Relaxed structures from a DFT study of an O vacancy holding one H in amorphous In-Ga-Zn oxide (In:Ga:Zn = 4:1:1)

They can include metastable forms and reference structures, such as a clean host or a free molecule. Learned potentials proposed many of the starting structures, and made any amorphous part.

A periodic cell (Ga12HIn48O101Zn12, charge +1), relaxed in r2SCAN:
174
Lattice="13.1748 0 0 0 13.1748 0 0 0 13.1748" pbc="T T T"
O 1.981 10.65 0.017
In 1.149 4.077 0.078
In 8.887 4.814 0.187
O 10.182 3.083 0.399
Ga 11.386 10.099 0.495
In 4.615 4.711 0.618
Ga 1.392 6.888 0.57
O 12.691 8.709 0.597
O 1.922 2.147 0.719
O 9.635 9.871 0.735
In 5.651 12.495 0.744
Zn 9.648 1.166 0.919
O 2.532 5.385 1.01
O 9.95 6.654 1.026
Zn 0.73 11.925 1.087
Ga 6.723 2.297 1.234
O 3.974 8.541 1.253
Ga 3.069 10.116 1.538
O 7.505 8.241 1.618
O 7.5 11.967 1.776
O 12.286 10.925 1.882
In 11.53 2.861 1.96
O 5.492 3.44 2.039
O 4.441 11.236 2.051
O 11.166 0.866 2.203
O 8.339 1.991 2.242
O 8.155 4.954 2.22
O 1.42 7.669 2.189
O 4.876 6.126 2.263
O 5.769 0.819 2.38
Ga 0.227 9.146 2.379
O 0.103 3.761 2.466
In 8.481 10.271 2.466
In 5.607 8.162 2.558
In 1.351 1.987 2.743
O 1.63 10.418 2.68
O 0.757 13.149 2.723
In 8.831 6.889 2.793
In 2.945 6.59 3.108
In 7.945 0.218 3.272
In 6.291 4.88 3.318
In 11.652 12.369 3.297
Zn 8.969 3.606 3.439
O 3.206 2.488 3.464
O 6.514 9.796 3.608
Ga 4.607 1.325 3.707
O 9.595 11.931 3.662
O 9.35 8.75 3.751
O 12.629 8.6 3.937
O 10.79 3.236 4.005
In 5.28 11.433 4.008
O 6.827 6.923 4.118
O 4.092 7.958 4.331
In 1.671 12.03 4.262
O 9.896 6.004 4.383
O 3.739 12.883 4.372
O 1.873 5.509 4.501
In 12.62 4.223 4.652
O 0.81 2.583 4.801
O 7.657 4.08 4.795
O 6.758 12.648 4.796
O 4.785 4.779 4.952
In 11.097 7.537 4.956
O 12.733 11.554 4.971
In 2.911 3.739 5.075
In 7.636 8.72 5.075
O 5.337 2.031 5.227
O 8.773 1.038 5.401
O 2.173 10.401 5.521
Zn 9.134 12.151 5.579
In 5.27 6.643 5.74
In 0.253 9.537 5.656
Zn 8.637 5.581 5.878
O 12.421 5.909 5.855
Zn 6.13 3.712 5.976
O 8.154 10.503 6.045
O 1.627 0.115 6.055
In 10.095 2.443 6.163
In 3.681 9.134 6.171
O 4.805 11.004 6.159
Ga 0.508 1.586 6.313
In 6.766 0.935 6.354
O 11.467 8.926 6.432
O 8.817 7.67 6.541
O 12.03 0.767 6.635
O 12.004 3.264 6.635
In 1.476 6.144 6.613
O 5.956 8.555 6.553
In 3.527 12.651 6.675
O 2.034 4.141 6.865
O 6.77 5.692 7.005
O 3.62 7.048 7.02
O 0.889 8.046 6.989
O 9.457 4.275 7.221
O 10.258 11.689 7.151
In 12.303 11.979 7.156
In 9.634 9.588 7.341
In 6.52 10.77 7.423
O 6.577 2.76 7.636
O 4.989 0.555 7.678
In 11.635 4.964 7.814
O 0.293 10.433 7.841
O 7.432 12.734 7.852
In 7.263 7.611 8.053
O 9.79 1.365 8.194
O 0.857 1.837 8.179
O 3.287 9.335 8.33
In 12.425 8.287 8.379
Zn 4.8 2.37 8.514
In 7.663 4.333 8.544
O 0.529 5.656 8.598
O 7.818 9.58 8.636
O 2.622 12.122 8.552
Zn 9.236 12.506 8.59
In 11.851 1.655 8.687
O 11.052 6.663 8.77
Ga 3.922 7.658 8.813
Ga 1.9 10.423 8.786
In 1.375 3.754 8.915
O 10.839 9.484 9.003
O 3.341 3.267 9.212
O 5.649 11.371 9.311
Ga 6.096 13.158 9.288
O 8.089 6.247 9.422
In 1.43 0.279 9.481
O 12.144 3.554 9.522
O 5.664 7.781 9.541
O 12.556 12.936 9.474
Ga 9.091 1.742 9.858
O 3.117 6.443 9.853
O 5.937 4.429 10.081
O 0.216 8.264 10.248
O 7.691 0.65 10.331
O 5.211 1.35 10.26
O 8.435 3.359 10.293
H 1.577 10.558 10.403
O 9.633 11.883 10.414
In 9.853 6.521 10.452
In 1.143 6.468 10.581
In 3.843 4.608 10.703
In 6.266 9.931 10.681
O 10.714 1.484 10.762
In 9.981 9.834 10.773
In 6.45 6.295 10.917
O 1.937 1.333 11.117
O 1.676 4.509 11.164
O 8.058 9.135 11.338
In 6.537 2.652 11.359
In 11.442 12.697 11.443
In 11.299 3.345 11.524
O 4.364 9.544 11.483
Zn 3.828 1.37 11.773
O 10.513 8.006 11.77
O 10.558 5.191 11.861
In 0.628 9.477 11.916
O 11.831 10.584 11.915
Zn 3.663 11.176 12.04
In 8.129 12.584 12.027
O 4.769 6.168 12.221
O 8.045 6.351 12.164
O 6.491 11.427 12.216
O 4.396 3.227 12.255
O 1.975 7.782 12.261
Zn 3.959 7.958 12.489
Ga 0.884 1.289 12.624
O 3.928 12.878 12.719
O 13.169 12.907 12.711
O 12.808 2.698 12.756
O 9.916 12.902 12.943
O 6.811 1.032 13.005
O 0.023 5.909 12.995
O 7.131 3.678 13.078
Zn 11.509 6.798 13.076
In 8.68 8.139 13.07

A periodic cell (Ga12HIn48O101Zn12, charge +1), relaxed in HSE06:
174
Lattice="13.1748 0 0 0 13.1748 0 0 0 13.1748" pbc="T T T"
O 1.979 10.641 0.004
In 8.89 4.825 0.195
O 10.219 3.11 0.448
Ga 11.386 10.098 0.503
In 4.581 4.728 0.619
Ga 1.377 6.855 0.57
O 12.695 8.716 0.606
O 1.869 2.169 0.746
O 9.64 9.857 0.743
In 5.669 12.496 0.735
Zn 9.684 1.181 0.912
O 2.518 5.356 0.975
O 9.935 6.657 1.018
Zn 0.716 11.925 1.105
Ga 6.72 2.292 1.223
O 3.98 8.553 1.263
Ga 3.077 10.127 1.528
O 7.502 8.243 1.606
O 7.481 11.954 1.814
O 12.275 10.922 1.895
O 5.51 3.478 2.005
O 4.449 11.241 2.035
In 11.476 2.871 2.054
O 11.179 0.867 2.23
O 8.332 1.972 2.239
O 8.151 4.978 2.221
O 1.432 7.667 2.172
O 4.854 6.144 2.259
O 5.753 0.842 2.354
Ga 0.237 9.137 2.377
In 5.618 8.168 2.549
In 8.474 10.265 2.458
O 0.04 3.712 2.603
O 1.628 10.422 2.655
In 1.33 1.992 2.769
In 8.838 6.905 2.789
O 0.774 13.151 2.754
In 2.961 6.653 3.118
In 7.949 0.213 3.269
In 6.282 4.91 3.3
In 11.645 12.358 3.305
Zn 8.905 3.586 3.427
O 3.188 2.473 3.481
O 6.504 9.79 3.605
Ga 4.593 1.306 3.701
O 9.321 8.764 3.734
O 9.596 11.953 3.675
O 12.653 8.582 3.941
In 5.297 11.433 3.986
O 10.709 3.228 4.058
O 6.822 6.931 4.11
O 4.118 7.983 4.329
In 1.693 12.004 4.256
O 9.898 6.042 4.382
O 3.757 12.854 4.355
O 1.938 5.566 4.511
In 12.55 4.125 4.729
O 7.637 4.114 4.79
O 6.754 12.655 4.776
O 0.827 2.574 4.879
O 4.796 4.791 4.936
In 2.915 3.777 5.041
In 11.15 7.502 4.959
O 12.737 11.54 4.967
In 7.63 8.722 5.067
O 5.333 2.014 5.213
O 8.735 1.06 5.422
O 2.17 10.351 5.484
Zn 9.104 12.159 5.59
In 5.268 6.65 5.735
In 0.256 9.522 5.66
Zn 6.118 3.702 5.946
Zn 8.616 5.617 5.873
O 12.431 5.851 5.86
O 1.696 0.066 6.039
O 8.146 10.494 6.039
In 9.968 2.505 6.211
In 3.705 9.145 6.159
O 4.816 11.008 6.162
In 6.741 0.926 6.343
Ga 0.588 1.502 6.334
O 11.456 8.912 6.418
O 8.79 7.677 6.54
O 5.954 8.562 6.548
In 1.477 6.149 6.589
O 12.119 0.725 6.685
O 11.893 3.236 6.678
In 3.558 12.631 6.697
O 2.111 4.182 6.856
O 6.74 5.723 7.019
O 3.622 7.08 7.001
O 0.837 8.02 6.992
In 12.277 11.937 7.127
O 9.393 4.311 7.238
O 10.245 11.679 7.157
In 9.623 9.577 7.323
In 6.529 10.758 7.425
O 6.564 2.775 7.613
O 4.993 0.55 7.69
In 11.644 4.947 7.846
O 0.285 10.436 7.836
O 7.429 12.72 7.812
In 7.256 7.621 8.053
O 9.802 1.369 8.191
O 0.901 1.85 8.182
O 3.269 9.342 8.313
In 12.406 8.283 8.382
Zn 4.82 2.37 8.524
In 7.613 4.36 8.539
O 0.546 5.627 8.585
O 7.827 9.577 8.615
O 2.598 12.135 8.556
Zn 9.222 12.501 8.609
In 11.86 1.663 8.656
O 11.075 6.639 8.791
Ga 3.941 7.679 8.789
Ga 1.891 10.432 8.782
In 1.437 3.766 8.861
O 10.812 9.446 8.991
O 3.366 3.266 9.237
O 5.684 11.37 9.32
Ga 6.129 13.155 9.278
O 8.082 6.261 9.427
In 1.421 0.29 9.499
O 12.111 3.542 9.512
O 5.668 7.792 9.535
O 12.563 12.994 9.537
Ga 9.087 1.747 9.846
O 3.143 6.458 9.826
O 5.929 4.472 10.089
O 0.222 8.267 10.24
O 7.744 0.569 10.271
O 5.277 1.366 10.26
O 8.361 3.33 10.253
In 9.843 6.518 10.444
H 1.577 10.556 10.407
O 9.673 11.861 10.424
In 1.182 6.492 10.522
In 3.857 4.631 10.7
In 6.281 9.957 10.716
O 10.673 1.499 10.787
In 9.999 9.826 10.771
In 6.447 6.326 10.919
O 1.972 1.284 11.147
O 1.697 4.552 11.131
O 8.071 9.141 11.331
In 6.532 2.7 11.364
In 11.3 3.343 11.512
O 4.394 9.55 11.506
In 11.444 12.708 11.451
Zn 3.867 1.363 11.757
O 10.514 5.165 11.839
O 10.507 7.99 11.758
In 0.617 9.456 11.929
O 11.84 10.577 11.926
Zn 3.631 11.175 12.032
In 8.149 12.604 12.011
O 4.408 3.247 12.249
O 4.769 6.173 12.221
O 8.024 6.359 12.177
O 6.547 11.424 12.242
O 1.954 7.759 12.261
Zn 3.945 7.965 12.498
Ga 0.886 1.284 12.628
O 12.849 2.713 12.659
O 3.975 12.87 12.7
O 13.155 12.918 12.741
O 9.918 12.906 12.942
O 6.823 1.032 12.987
O 7.188 3.65 13.075
O 13.171 5.871 13.051
Zn 11.492 6.77 13.066
In 8.676 8.143 13.063
In 1.17 4.07 13.165

A periodic cell (Ga12HIn48O101Zn12, charge -1), relaxed in r2SCAN:
174
Lattice="13.1748 0 0 0 13.1748 0 0 0 13.1748" pbc="T T T"
O 1.959 10.673 0.089
In 1.215 4.237 0.219
In 8.787 4.838 0.177
O 10.107 3.135 0.254
Ga 11.474 10.01 0.437
Ga 0.893 7.362 0.466
In 4.708 4.722 0.622
O 1.918 2.197 0.672
O 9.698 9.874 0.714
O 12.593 8.564 0.789
In 5.649 12.468 0.773
Zn 9.661 1.206 0.925
O 9.914 6.584 1.033
Zn 0.755 11.984 0.956
O 2.7 5.36 1.084
Ga 6.717 2.274 1.28
O 3.922 8.478 1.319
Ga 3.066 10.107 1.536
In 11.641 2.942 1.675
O 7.558 8.31 1.7
O 12.349 10.924 1.818
O 7.541 11.935 1.788
O 11.273 0.931 2.073
O 5.484 3.397 2.106
O 4.502 11.148 2.059
O 1.363 7.69 2.171
O 8.36 1.973 2.255
O 0.221 3.81 2.325
O 8.143 4.942 2.255
O 5.02 6.134 2.261
O 5.813 0.785 2.405
Ga 0.223 9.216 2.469
In 8.545 10.245 2.472
In 5.626 8.174 2.579
O 0.775 13.122 2.648
In 1.347 1.972 2.692
In 8.845 6.862 2.828
O 1.696 10.368 2.789
In 2.964 6.59 2.886
In 11.719 12.431 3.196
In 7.968 0.193 3.277
Zn 9.011 3.606 3.446
In 6.32 4.843 3.363
O 3.199 2.413 3.468
O 10.872 3.397 3.586
Ga 4.625 1.293 3.715
O 6.549 9.781 3.651
O 9.672 11.97 3.666
O 9.389 8.73 3.786
O 12.62 8.623 3.999
In 5.309 11.4 4.018
O 6.869 6.895 4.177
In 1.691 12.036 4.22
O 4.108 7.94 4.313
O 3.781 12.837 4.335
In 12.554 4.173 4.526
O 2.045 5.556 4.462
O 9.882 5.998 4.459
O 0.696 2.53 4.695
O 7.72 4.031 4.846
O 6.792 12.618 4.801
O 12.745 11.577 4.931
In 2.942 3.737 5.011
O 4.85 4.718 5.003
In 11.131 7.498 4.992
In 7.652 8.698 5.103
O 5.369 2.006 5.227
O 8.78 0.99 5.463
O 2.172 10.451 5.584
Zn 9.19 12.102 5.591
In 5.259 6.624 5.73
In 0.275 9.539 5.68
O 12.505 5.847 5.756
O 1.695 0.225 5.902
Zn 6.183 3.679 6.036
Zn 8.628 5.575 5.956
In 3.673 9.112 6.132
O 8.17 10.494 6.065
O 4.817 10.989 6.154
Ga 0.563 1.635 6.324
In 6.726 0.88 6.372
In 9.924 2.415 6.384
O 11.861 3.213 6.454
In 1.505 6.055 6.548
O 11.434 8.921 6.456
O 8.775 7.647 6.594
O 5.936 8.533 6.567
O 12.105 0.756 6.739
O 1.888 3.951 6.749
In 3.474 12.593 6.66
O 0.895 7.97 6.938
O 3.608 6.981 7.016
O 6.755 5.679 7.074
In 12.351 11.963 7.109
O 10.293 11.622 7.225
O 9.385 4.247 7.329
In 9.602 9.544 7.387
In 6.488 10.741 7.445
O 4.931 0.522 7.697
O 6.615 2.719 7.684
In 11.782 4.823 7.739
O 0.155 10.315 7.84
O 7.395 12.703 7.871
In 7.22 7.608 8.1
O 0.918 1.732 8.237
O 9.812 1.302 8.273
In 12.418 8.219 8.299
O 3.277 9.322 8.27
O 2.343 12.021 8.316
O 11.09 6.549 8.436
Zn 4.797 2.34 8.528
O 0.601 5.515 8.552
O 7.78 9.59 8.642
Zn 9.196 12.478 8.598
In 7.632 4.364 8.656
In 11.923 1.527 8.782
Ga 3.883 7.653 8.786
Ga 1.821 10.326 8.832
In 1.456 3.628 8.964
O 3.486 3.523 9.067
O 10.548 8.97 9.149
O 5.598 11.36 9.335
Ga 6.061 13.14 9.321
O 12.134 3.488 9.478
O 8.13 6.325 9.534
O 5.612 7.809 9.56
O 12.598 12.864 9.59
In 1.517 0.121 9.696
Ga 9.081 1.7 9.923
O 3.053 6.526 9.892
O 5.979 4.501 10.141
In 10.067 6.801 10.167
O 7.687 0.576 10.33
O 5.179 1.345 10.28
O 13.017 7.981 10.284
O 8.391 3.295 10.366
O 9.666 11.877 10.414
In 1.078 6.399 10.59
In 3.85 4.698 10.731
O 10.725 1.491 10.8
In 6.144 9.957 10.778
In 9.919 9.873 10.852
H 2.482 12.2 10.867
O 1.885 1.664 11.023
In 6.443 6.389 10.97
O 1.707 4.511 11.207
In 0.839 9.675 11.26
In 6.479 2.659 11.4
O 7.969 9.155 11.373
In 11.219 3.437 11.459
In 11.461 12.69 11.483
O 10.434 5.307 11.648
O 4.279 9.646 11.645
O 10.417 8.031 11.828
Zn 3.737 1.427 11.88
O 11.891 10.56 11.878
Zn 3.426 11.367 11.979
In 8.126 12.601 12.078
O 4.417 3.252 12.233
O 4.692 6.203 12.2
O 1.835 7.913 12.179
O 6.488 11.462 12.246
Ga 0.839 1.497 12.533
O 7.711 6.4 12.509
Zn 3.822 7.971 12.519
O 0.022 13.067 12.656
O 12.761 2.901 12.767
O 13.14 5.943 12.94
O 3.943 12.994 12.873
O 6.859 1.043 13.024
Zn 11.359 6.66 12.956
O 9.922 12.918 12.956
O 7.032 3.691 13.137
In 8.637 8.147 13.096

A periodic cell (Ga12HIn48O101Zn12, charge -1), relaxed in HSE06:
174
Lattice="13.1748 0 0 0 13.1748 0 0 0 13.1748" pbc="T T T"
O 1.973 10.685 0.131
In 8.783 4.851 0.181
O 10.117 3.155 0.257
In 1.229 4.247 0.253
Ga 11.472 10.022 0.448
Ga 0.849 7.382 0.459
In 4.705 4.729 0.638
O 1.9 2.199 0.693
O 9.697 9.867 0.701
O 12.576 8.579 0.817
In 5.656 12.471 0.776
Zn 9.694 1.224 0.932
O 9.893 6.601 1.014
Zn 0.749 11.993 0.959
O 2.724 5.333 1.129
Ga 6.716 2.273 1.28
O 3.93 8.489 1.34
In 11.67 2.961 1.642
Ga 3.075 10.118 1.557
O 7.556 8.315 1.677
O 12.345 10.933 1.831
O 7.535 11.93 1.815
O 11.299 0.96 2.093
O 5.506 3.423 2.107
O 1.378 7.716 2.142
O 4.512 11.158 2.064
O 5.043 6.155 2.249
O 8.353 1.958 2.256
O 8.155 4.976 2.253
O 5.8 0.798 2.386
O 0.241 3.765 2.36
In 8.528 10.235 2.444
Ga 0.231 9.221 2.476
In 5.646 8.178 2.575
In 1.341 1.958 2.713
O 0.786 13.118 2.682
In 2.99 6.647 2.85
In 8.869 6.887 2.824
O 1.703 10.362 2.812
In 11.72 12.443 3.193
In 7.973 0.19 3.273
In 6.346 4.875 3.345
Zn 8.994 3.593 3.414
O 3.187 2.384 3.487
O 10.858 3.478 3.488
O 6.545 9.776 3.647
Ga 4.623 1.269 3.719
O 9.684 12.021 3.681
O 9.364 8.761 3.756
O 12.657 8.609 4.015
In 5.324 11.394 4.014
O 6.885 6.904 4.176
In 1.713 12.006 4.22
O 4.138 7.96 4.304
O 3.797 12.814 4.335
O 2.114 5.62 4.436
O 9.891 6.051 4.468
In 12.479 4.084 4.564
O 0.684 2.512 4.757
O 7.745 4.052 4.839
O 6.79 12.625 4.779
In 2.99 3.802 4.928
O 12.745 11.566 4.926
O 4.893 4.736 4.971
In 11.208 7.461 4.999
In 7.659 8.705 5.091
O 5.376 2 5.213
O 8.733 1.019 5.494
O 2.184 10.42 5.586
Zn 9.157 12.116 5.598
O 12.535 5.789 5.739
In 5.261 6.635 5.715
In 0.293 9.532 5.692
O 1.738 0.161 5.896
Zn 6.203 3.673 6
Zn 8.61 5.615 5.958
In 3.708 9.117 6.127
O 8.162 10.488 6.06
O 4.834 10.992 6.164
Ga 0.596 1.523 6.313
In 6.694 0.86 6.363
O 11.704 3.213 6.448
O 11.424 8.907 6.443
In 9.762 2.471 6.469
In 1.511 6.081 6.481
O 8.744 7.654 6.597
O 5.935 8.543 6.559
O 2.048 4.046 6.705
In 3.492 12.56 6.688
O 12.145 0.721 6.771
O 0.842 7.943 6.94
O 3.607 7.014 6.985
O 6.712 5.702 7.08
In 12.295 11.92 7.058
O 10.261 11.616 7.234
O 9.296 4.293 7.371
In 9.591 9.531 7.371
In 6.501 10.727 7.453
O 4.933 0.508 7.703
O 6.612 2.726 7.659
In 11.775 4.8 7.755
O 0.148 10.326 7.82
O 7.388 12.688 7.843
In 7.199 7.614 8.097
O 0.935 1.761 8.201
O 9.809 1.302 8.293
In 12.389 8.21 8.294
O 3.253 9.316 8.259
O 11.094 6.527 8.444
O 2.355 12.035 8.351
Zn 4.843 2.326 8.543
O 0.599 5.454 8.527
O 7.794 9.578 8.622
Zn 9.177 12.472 8.638
In 7.564 4.385 8.665
In 11.918 1.531 8.765
In 1.567 3.649 8.773
Ga 3.877 7.651 8.767
Ga 1.812 10.335 8.821
O 3.518 3.468 9.141
O 10.55 8.972 9.127
Ga 6.097 13.126 9.32
O 5.637 11.349 9.352
O 12.024 3.474 9.456
O 8.101 6.333 9.531
O 5.595 7.802 9.549
O 12.605 12.927 9.641
In 1.505 0.129 9.715
O 3.049 6.492 9.841
Ga 9.075 1.7 9.941
O 5.95 4.531 10.158
In 10.037 6.76 10.152
O 7.753 0.474 10.287
O 5.254 1.345 10.282
O 8.306 3.26 10.344
O 13.026 7.93 10.253
O 9.712 11.843 10.436
In 1.096 6.372 10.556
O 10.694 1.494 10.834
In 3.832 4.7 10.768
In 9.924 9.848 10.838
In 6.143 9.985 10.83
H 2.379 12.148 10.892
In 6.418 6.409 10.971
O 1.909 1.631 11.051
In 0.793 9.642 11.215
O 1.736 4.561 11.293
In 6.464 2.699 11.423
O 7.966 9.164 11.37
In 11.227 3.426 11.461
In 11.461 12.692 11.499
O 10.422 5.284 11.629
O 4.291 9.649 11.668
O 10.401 8.006 11.788
Zn 3.755 1.425 11.878
O 11.908 10.544 11.888
Zn 3.391 11.361 11.996
In 8.143 12.613 12.089
O 4.681 6.21 12.21
O 1.799 7.915 12.171
O 4.436 3.255 12.251
O 6.534 11.457 12.291
Ga 0.842 1.508 12.543
O 7.719 6.4 12.475
Zn 3.795 7.983 12.538
O -0.001 13.094 12.686
O 12.772 2.92 12.761
O 3.982 12.985 12.848
Zn 11.335 6.635 12.933
O 6.875 1.053 13.013
O 13.111 5.926 13.031
O 9.926 12.919 12.972
In 8.633 8.143 13.078
O 7.052 3.692 13.152

A periodic cell (Ga12HIn48O101Zn12, charge +1), relaxed in r2SCAN:
174
Lattice="13.1748 0 0 0 13.1748 0 0 0 13.1748" pbc="T T T"
O 2.037 10.736 0.089
In 1.151 4.186 0.227
In 8.849 4.795 0.2
O 10.155 3.061 0.397
Ga 0.971 7.398 0.465
Ga 11.506 9.992 0.454
In 4.581 4.682 0.641
O 1.928 2.182 0.745
O 9.729 9.843 0.715
O 12.601 8.519 0.823
In 5.687 12.493 0.785
Zn 9.624 1.145 0.914
O 9.906 6.612 1.033
O 2.59 5.37 1.093
Zn 0.765 11.967 1.067
O 3.988 8.565 1.243
Ga 6.725 2.285 1.254
O 7.527 8.264 1.63
Ga 3.088 10.137 1.573
O 7.562 11.958 1.75
In 11.532 2.84 1.941
O 12.351 10.886 1.86
O 5.479 3.404 2.061
O 4.479 11.237 2.083
O 11.155 0.849 2.186
O 8.146 4.927 2.235
O 4.935 6.128 2.246
O 1.453 7.766 2.154
O 8.342 1.975 2.259
O 5.793 0.794 2.407
O 0.089 3.804 2.425
In 8.53 10.252 2.445
Ga 0.238 9.218 2.501
In 5.602 8.164 2.563
In 1.342 1.991 2.747
O 0.741 13.154 2.723
In 8.804 6.864 2.812
O 1.681 10.44 2.763
In 2.913 6.549 2.962
In 7.964 0.194 3.282
In 6.283 4.858 3.324
In 11.666 12.351 3.261
O 3.198 2.46 3.49
Zn 8.966 3.58 3.455
O 6.528 9.793 3.609
Ga 4.617 1.321 3.719
O 9.617 11.899 3.67
O 9.365 8.728 3.761
O 10.798 3.225 3.984
O 12.679 8.591 4.032
In 5.283 11.418 4.042
O 6.835 6.915 4.122
O 4.059 7.925 4.309
In 1.668 12.053 4.279
O 9.899 5.994 4.392
O 3.745 12.882 4.396
O 1.858 5.538 4.47
In 12.589 4.251 4.639
O 0.767 2.597 4.769
O 7.658 4.073 4.804
O 6.787 12.614 4.81
In 11.073 7.56 4.929
In 2.878 3.767 5.042
O 4.774 4.751 4.952
O 12.724 11.559 4.959
In 7.624 8.708 5.076
O 5.387 2.015 5.217
O 8.787 1.009 5.408
O 2.178 10.438 5.578
Zn 9.128 12.118 5.584
In 5.22 6.631 5.71
In 0.267 9.567 5.729
Zn 8.632 5.559 5.886
O 12.392 5.913 5.886
Zn 6.127 3.704 5.987
O 1.602 0.16 6.055
O 8.127 10.484 6.067
In 10.115 2.395 6.179
In 3.662 9.12 6.175
O 4.787 10.996 6.177
Ga 0.463 1.633 6.317
In 6.776 0.915 6.361
O 11.399 8.952 6.417
O 5.912 8.534 6.536
O 12.025 3.248 6.609
In 1.44 6.131 6.594
O 8.782 7.659 6.563
O 11.991 0.778 6.65
In 3.501 12.659 6.677
O 1.984 4.126 6.838
O 6.735 5.663 6.993
O 3.579 7.031 7.029
O 0.825 8.013 7.027
In 12.278 11.99 7.13
O 9.455 4.235 7.225
O 10.236 11.67 7.182
In 9.566 9.588 7.378
In 6.481 10.767 7.433
O 6.582 2.737 7.643
O 4.987 0.541 7.676
In 11.614 4.885 7.843
O 0.287 10.477 7.821
O 7.421 12.707 7.863
In 7.197 7.574 8.034
O 9.774 1.345 8.227
O 0.825 1.829 8.198
In 12.245 8.141 8.236
O 3.178 9.298 8.351
Zn 4.805 2.35 8.517
In 7.644 4.311 8.551
O 2.637 12.161 8.579
Zn 9.219 12.498 8.624
In 11.83 1.613 8.738
O 0.495 5.6 8.652
O 7.728 9.548 8.657
O 10.987 6.561 8.806
Ga 3.866 7.632 8.83
In 1.393 3.733 8.898
Ga 1.87 10.503 8.86
O 10.783 9.37 9.021
O 3.359 3.289 9.186
H 1.182 8.263 9.332
O 5.619 11.359 9.335
Ga 6.089 13.14 9.297
O 8.031 6.229 9.418
In 1.413 0.283 9.521
O 12.081 3.517 9.548
O 5.614 7.747 9.536
O 12.549 12.924 9.519
Ga 9.073 1.719 9.894
O 3.037 6.444 9.898
O 0.4 8.189 9.912
O 5.918 4.418 10.092
O 7.703 0.579 10.335
O 5.217 1.339 10.263
O 8.402 3.333 10.312
O 9.67 11.842 10.434
In 9.764 6.507 10.477
In 6.301 9.881 10.647
In 3.826 4.591 10.726
In 1.084 6.337 10.718
O 10.691 1.457 10.807
In 10.058 9.822 10.828
In 6.403 6.282 10.934
O 1.943 1.362 11.132
O 1.7 4.418 11.242
O 8.107 9.143 11.348
In 6.514 2.647 11.381
In 1.065 10.001 11.441
O 4.391 9.506 11.486
In 11.452 12.677 11.486
In 11.276 3.321 11.555
Zn 3.826 1.367 11.791
O 10.547 7.968 11.761
O 10.519 5.17 11.868
O 11.976 10.538 11.903
Zn 3.885 11.198 12.041
In 8.126 12.532 12.045
O 4.717 6.157 12.223
O 8.031 6.357 12.153
O 1.849 7.997 12.151
O 6.463 11.394 12.215
O 4.427 3.201 12.258
Zn 3.868 7.937 12.512
Ga 0.878 1.383 12.633
O 3.983 12.892 12.742
O 0.002 12.98 12.718
O 12.812 2.796 12.818
O 0.045 6.013 12.815
O 6.847 1.022 13.021
O 9.911 12.865 12.959
O 7.106 3.675 13.099
Zn 11.422 6.691 13.054
In 8.688 8.141 13.083
